Relaxed structures: I41/amd NbBO4(100) on P63/mmc MoTe2(0001)

2 cells of NbBO4(100) on 6 of MoTe2(0001), with [010] along [1-100]; the film is strained by −1.2% and −3.0% in the plane and +1.4% along its normal. The learned potential PET-MAD placed the film on the substrate, for up to three pairs of terminations. DFT then relaxed up to 6 Å on each side of the interface, with the rest of the substrate held and the rest of the film rigid, and the same atoms of each slab alone.

The interface (24 B, 24 Mo, 24 Nb, 96 O and 48 Te atoms), relaxed in r2SCAN+rVV10:
216
Lattice="0 6.1415 0 -10.6375 0 0 0 0 60.48" pbc="T T F"
Te -8.87 1.024 7.468
Te -5.324 1.024 7.468
Te -1.778 1.024 7.468
Te -7.097 4.094 7.468
Te -3.551 4.094 7.468
Te -0.005 4.094 7.468
Mo -7.099 2.048 9.258
Mo -3.553 2.048 9.258
Mo -0.007 2.048 9.258
Mo -8.871 5.119 9.258
Mo -5.326 5.119 9.258
Mo -1.78 5.119 9.258
Te -8.87 1.024 11.052
Te -5.325 1.024 11.052
Te -1.779 1.024 11.052
Te -7.098 4.094 11.052
Te -3.552 4.094 11.052
Te -0.006 4.094 11.052
Te -7.092 2.047 14.529
Te -3.546 2.047 14.529
Te 0 2.047 14.529
Te -8.865 5.118 14.529
Te -5.319 5.118 14.529
Te -1.773 5.118 14.529
Mo -8.865 1.024 16.325
Mo -5.319 1.024 16.325
Mo -1.773 1.024 16.325
Mo -7.092 4.094 16.325
Mo -3.546 4.094 16.325
Mo 0 4.094 16.325
Te -7.092 2.047 18.12
Te -3.546 2.047 18.12
Te 0 2.047 18.12
Te -8.865 5.118 18.12
Te -5.319 5.118 18.12
Te -1.773 5.118 18.12
Te -8.865 1.024 21.649
Te -5.319 1.024 21.649
Te -1.773 1.024 21.649
Te -7.092 4.094 21.649
Te -3.546 4.094 21.649
Te 0 4.094 21.649
Mo -7.092 2.047 23.444
Mo -3.546 2.047 23.444
Mo 0 2.047 23.444
Mo -8.865 5.118 23.444
Mo -5.319 5.118 23.444
Mo -1.773 5.118 23.444
Te -8.865 1.024 25.24
Te -5.319 1.024 25.24
Te -1.773 1.024 25.24
Te -7.092 4.094 25.24
Te -3.546 4.094 25.24
Te 0 4.094 25.24
Te -7.112 2.035 28.696
Te -3.572 2.039 28.691
Te -0.02 2.05 28.694
Te -8.884 5.106 28.694
Te -5.344 5.114 28.696
Te -1.793 5.117 28.691
Mo -8.887 1.01 30.481
Mo -5.34 1.019 30.495
Mo -1.797 1.025 30.48
Mo -7.114 4.079 30.488
Mo -3.567 4.087 30.476
Mo -0.023 4.1 30.492
Te -7.127 2.027 32.283
Te -3.559 2.046 32.286
Te -0.019 2.05 32.259
Te -8.877 5.106 32.291
Te -5.336 5.104 32.263
Te -1.81 5.127 32.275
O -10.549 0.47 35.063
O -5.234 0.526 35.066
O -6.022 3.557 35.063
O -0.702 3.586 35.066
O -1.929 1.573 35.995
O -9.323 2.491 35.991
O -4.004 4.647 35.988
O -7.247 5.565 36.001
B -6.257 0.501 36.066
B -0.938 0.497 36.063
O -7.245 1.575 36.062
O -4.009 2.497 36.064
B -10.315 3.565 36.065
B -4.997 3.573 36.062
O -9.329 4.642 36.07
O -1.925 5.564 36.062
Nb -9.012 0.493 36.204
Nb -3.694 0.504 36.202
Nb -7.56 3.567 36.203
Nb -2.24 3.572 36.204
O -5.42 0.477 37.311
O -0.103 0.522 37.309
O -0.513 3.542 37.311
O -5.831 3.594 37.309
O -8.56 0.496 38.184
O -3.24 0.501 38.183
O -8.012 3.562 38.184
O -2.693 3.573 38.183
Nb -10.289 0.498 39.314
B -7.635 0.496 39.316
Nb -4.97 0.497 39.314
B -2.317 0.497 39.316
O -6.706 1.604 39.313
O -1.389 1.605 39.32
O -9.864 2.461 39.321
O -4.546 2.462 39.312
B -8.936 3.567 39.316
Nb -6.282 3.569 39.314
B -3.618 3.57 39.316
Nb -0.964 3.567 39.315
O -9.865 4.674 39.308
O -4.546 4.676 39.317
O -6.707 5.532 39.316
O -1.387 5.533 39.309
O -8.538 0.494 40.438
O -3.22 0.494 40.438
O -8.033 3.572 40.438
O -2.715 3.572 40.438
O -5.373 0.497 41.329
O -0.054 0.497 41.329
O -5.88 3.569 41.33
O -0.561 3.569 41.33
Nb -8.954 0.496 42.46
B -6.277 0.499 42.459
Nb -3.635 0.496 42.46
B -0.959 0.499 42.459
O -7.205 1.606 42.458
O -1.886 1.606 42.458
O -9.367 2.459 42.458
O -4.048 2.459 42.458
B -10.294 3.567 42.46
Nb -7.617 3.57 42.459
B -4.975 3.567 42.46
Nb -2.299 3.57 42.459
O -9.368 4.676 42.461
O -4.049 4.676 42.461
O -7.203 5.532 42.461
O -1.884 5.532 42.461
O -5.374 0.501 43.59
O -0.055 0.501 43.59
O -5.879 3.565 43.59
O -0.56 3.565 43.59
O -8.539 0.498 44.482
O -3.22 0.498 44.482
O -8.032 3.568 44.481
O -2.713 3.568 44.481
Nb -10.277 0.499 45.611
B -7.634 0.496 45.612
Nb -4.958 0.499 45.611
B -2.316 0.496 45.612
O -6.709 1.605 45.613
O -1.39 1.605 45.613
O -9.862 2.461 45.613
O -4.544 2.461 45.613
B -8.937 3.57 45.611
Nb -6.294 3.567 45.612
B -3.618 3.57 45.611
Nb -0.976 3.567 45.612
O -9.864 4.677 45.61
O -4.546 4.677 45.61
O -6.707 5.53 45.61
O -1.388 5.53 45.61
O -8.538 0.494 46.742
O -3.22 0.494 46.742
O -8.033 3.572 46.742
O -2.715 3.572 46.742
O -5.373 0.497 47.633
O -0.054 0.497 47.633
O -5.88 3.569 47.634
O -0.561 3.569 47.634
Nb -8.942 0.496 48.76
B -6.274 0.497 48.758
Nb -3.624 0.496 48.76
B -0.956 0.497 48.758
O -7.203 1.603 48.754
O -1.884 1.603 48.754
O -9.367 2.461 48.754
O -4.049 2.461 48.754
B -10.296 3.566 48.759
Nb -7.628 3.568 48.761
B -4.978 3.566 48.759
Nb -2.309 3.568 48.761
O -9.368 4.674 48.758
O -4.05 4.674 48.758
O -7.202 5.532 48.757
O -1.883 5.532 48.757
O -5.356 0.5 49.891
O -0.037 0.5 49.891
O -5.895 3.566 49.892
O -0.576 3.566 49.892
O -8.49 0.498 50.768
O -3.171 0.498 50.768
O -8.08 3.565 50.77
O -2.761 3.565 50.77
Nb -10.206 0.496 51.87
Nb -4.887 0.496 51.87
Nb -6.364 3.565 51.871
Nb -1.045 3.565 51.871
B -7.66 0.494 52.034
B -2.341 0.494 52.034
B -8.909 3.566 52.033
B -3.591 3.566 52.033
O -6.673 1.572 52.057
O -1.354 1.572 52.057
O -9.897 2.49 52.058
O -4.579 2.49 52.058
O -9.897 4.645 52.053
O -4.578 4.645 52.053
O -6.672 5.559 52.053
O -1.353 5.559 52.053
O -8.684 0.495 53.032
O -3.365 0.495 53.032
O -7.885 3.569 53.032
O -2.566 3.569 53.032

The strained slab of I41/amd NbBO4(100) alone (24 B, 24 Nb and 96 O atoms), relaxed in r2SCAN+rVV10:
144
Lattice="0 6.1415 0 -10.6375 0 0 0 0 32" pbc="T T F"
O -10.543 0.493 7.022
O -5.224 0.492 7.022
O -6.031 3.564 7.022
O -0.713 3.565 7.022
B -6.257 0.493 8.014
B -0.938 0.493 8.014
O -7.249 1.567 7.979
O -1.93 1.567 7.979
O -9.325 2.49 7.98
O -4.007 2.49 7.98
B -10.318 3.564 8.014
B -4.999 3.564 8.014
O -9.326 4.638 7.982
O -4.007 4.638 7.982
O -7.249 5.56 7.981
O -1.93 5.56 7.981
Nb -9.018 0.493 8.167
Nb -3.699 0.493 8.167
Nb -7.557 3.564 8.167
Nb -2.238 3.564 8.167
O -5.427 0.494 9.271
O -0.108 0.495 9.271
O -5.829 3.563 9.272
O -0.51 3.563 9.272
O -8.562 0.495 10.147
O -3.243 0.494 10.147
O -8.014 3.564 10.148
O -2.695 3.564 10.148
Nb -10.292 0.494 11.276
B -7.638 0.493 11.28
Nb -4.973 0.494 11.276
B -2.319 0.493 11.28
O -6.71 1.601 11.281
O -1.391 1.601 11.281
O -9.866 2.457 11.281
O -4.547 2.457 11.281
B -8.937 3.565 11.28
Nb -6.284 3.564 11.277
B -3.619 3.565 11.281
Nb -0.965 3.564 11.277
O -9.866 4.671 11.278
O -4.548 4.671 11.278
O -6.709 5.528 11.278
O -1.39 5.528 11.278
O -8.54 0.491 12.402
O -3.222 0.491 12.402
O -8.036 3.568 12.403
O -2.717 3.568 12.403
O -5.375 0.494 13.294
O -0.056 0.494 13.294
O -5.882 3.565 13.294
O -0.563 3.565 13.294
Nb -8.956 0.493 14.424
B -6.279 0.496 14.423
Nb -3.637 0.493 14.424
B -0.961 0.496 14.423
O -7.207 1.603 14.423
O -1.888 1.603 14.423
O -9.369 2.456 14.423
O -4.05 2.456 14.423
B -10.296 3.564 14.425
Nb -7.62 3.566 14.423
B -4.977 3.564 14.425
Nb -2.301 3.566 14.423
O -9.37 4.673 14.425
O -4.051 4.673 14.425
O -7.205 5.529 14.425
O -1.886 5.529 14.425
O -5.376 0.497 15.555
O -0.057 0.497 15.555
O -5.881 3.562 15.554
O -0.562 3.562 15.554
O -8.541 0.495 16.447
O -3.222 0.495 16.447
O -8.034 3.565 16.446
O -2.716 3.565 16.446
Nb -10.279 0.495 17.575
B -7.636 0.493 17.577
Nb -4.96 0.495 17.575
B -2.318 0.493 17.577
O -6.711 1.602 17.577
O -1.392 1.602 17.577
O -9.864 2.458 17.577
O -4.546 2.458 17.577
B -8.939 3.566 17.575
Nb -6.297 3.564 17.576
B -3.62 3.566 17.575
Nb -0.978 3.564 17.576
O -9.866 4.674 17.575
O -4.548 4.674 17.575
O -6.709 5.527 17.575
O -1.391 5.527 17.575
O -8.54 0.491 18.706
O -3.222 0.491 18.706
O -8.036 3.568 18.707
O -2.717 3.568 18.707
O -5.375 0.494 19.598
O -0.056 0.494 19.598
O -5.882 3.565 19.599
O -0.563 3.565 19.599
Nb -8.944 0.493 20.725
B -6.276 0.494 20.723
Nb -3.626 0.493 20.725
B -0.958 0.494 20.723
O -7.205 1.6 20.718
O -1.887 1.6 20.718
O -9.369 2.458 20.718
O -4.051 2.458 20.718
B -10.299 3.563 20.724
Nb -7.63 3.565 20.725
B -4.98 3.563 20.724
Nb -2.311 3.565 20.725
O -9.371 4.67 20.722
O -4.052 4.67 20.722
O -7.204 5.529 20.721
O -1.885 5.529 20.721
O -5.358 0.496 21.855
O -0.039 0.496 21.855
O -5.897 3.562 21.856
O -0.578 3.562 21.856
O -8.492 0.494 22.733
O -3.173 0.494 22.733
O -8.082 3.561 22.734
O -2.763 3.561 22.734
Nb -10.208 0.493 23.834
Nb -4.889 0.493 23.834
Nb -6.366 3.562 23.835
Nb -1.047 3.562 23.835
B -7.662 0.49 23.998
B -2.343 0.49 23.998
O -6.675 1.569 24.021
O -1.356 1.569 24.021
O -9.899 2.486 24.023
O -4.581 2.486 24.023
B -8.912 3.563 23.998
B -3.593 3.563 23.998
O -9.899 4.641 24.017
O -4.58 4.641 24.017
O -6.674 5.556 24.017
O -1.355 5.556 24.017
O -8.686 0.491 24.996
O -3.368 0.491 24.996
O -7.887 3.566 24.997
O -2.568 3.566 24.997
